Relaxed crystal structures

Zn3AsS2 (Imm2), relaxed in r2SCAN:
{"group": "Imm2", "cell": {"a": 3.627, "b": 11.667, "c": 5.756}, "sites": [["As", "2a", 0, 0, 0], ["S", "4d", 0, 0.3304, 0.9923], ["Zn", "2b", 0, 0.5, 0.2044], ["Zn", "4d", 0, 0.1702, 0.2392]]}

Cu3SeS2 (Imm2), relaxed in r2SCAN:
{"group": "Imm2", "cell": {"a": 3.71, "b": 11.15, "c": 5.255}, "sites": [["Se", "2a", 0, 0, 0], ["S", "4d", 0, 0.3313, 0.9958], ["Cu", "2b", 0, 0.5, 0.2225], ["Cu", "4d", 0, 0.174, 0.2592]]}

Ni3SeS2 (Imm2), relaxed in r2SCAN:
{"group": "Imm2", "cell": {"a": 3.589, "b": 10.608, "c": 5.256}, "sites": [["Se", "2a", 0, 0, 0], ["S", "4d", 0, 0.3375, 0.9784], ["Ni", "2b", 0, 0.5, 0.2248], ["Ni", "4d", 0, 0.1824, 0.2473]]}

Cu3AsS2 (Imm2), relaxed in r2SCAN:
{"group": "Imm2", "cell": {"a": 3.71, "b": 8.803, "c": 6.225}, "sites": [["As", "2a", 0, 0, 0], ["S", "4d", 0, 0.3089, 1.0072], ["Cu", "2b", 0, 0.5, 0.2599], ["Cu", "4d", 0, 0.163, 0.3124]]}

Cu3SeS2 (Cmc21), relaxed in r2SCAN:
{"group": "Cmc2_1", "cell": {"a": 10.988, "b": 6.28, "c": 6.298}, "sites": [["Se", "4a", 0, 0.3288, 0.375], ["S", "8b", 0.3318, 0.3337, 0.3715], ["Cu", "4a", 0, 0.3163, 1.0016], ["Cu", "8b", 0.3247, 0.3416, 0.0172]]}

Cu3SeS2 (I-4m2), relaxed in r2SCAN:
{"group": "I-4m2", "cell": {"a": 3.71, "c": 15.811}, "sites": [["Se", "2a", 0, 0, 0], ["S", "4e", 0, 0, 0.3301], ["Cu", "2d", 0, 0.5, 0.75], ["Cu", "4f", 0, 0.5, 0.0922]]}

Ag3SeS2 (I-4m2), relaxed in r2SCAN:
{"group": "I-4m2", "cell": {"a": 4.09, "c": 16.864}, "sites": [["Se", "2a", 0, 0, 0], ["S", "4e", 0, 0, 0.3304], ["Ag", "2d", 0, 0.5, 0.75], ["Ag", "4f", 0, 0.5, 0.091]]}

Cu3SeS2 (P-3m1), relaxed in r2SCAN:
{"group": "P-3m1", "cell": {"a": 3.824, "c": 16.753}, "sites": [["S", "2c", 0, 0, 0.0629], ["Cu", "2d", "1/3", "2/3", 0.1018], ["S", "2d", "1/3", "2/3", 0.2415], ["Cu", "2d", "2/3", "1/3", 0.248], ["Cu", "2d", "1/3", "2/3", 0.3784], ["Se", "2c", 0, 0, 0.4288]]}

Cu3SeS2 (R-3m), relaxed in r2SCAN:
{"group": "R-3m", "cell": {"a": 3.78, "c": 52.143}, "sites": [["Se", "6c", 0, 0, 0.0228], ["Cu", "6c", 0, 0, 0.3735], ["S", "6c", 0, 0, 0.4156], ["Cu", "6c", 0, 0, 0.7602], ["S", "6c", 0, 0, 0.8047], ["Cu", "6c", 0, 0, 0.1492]]}
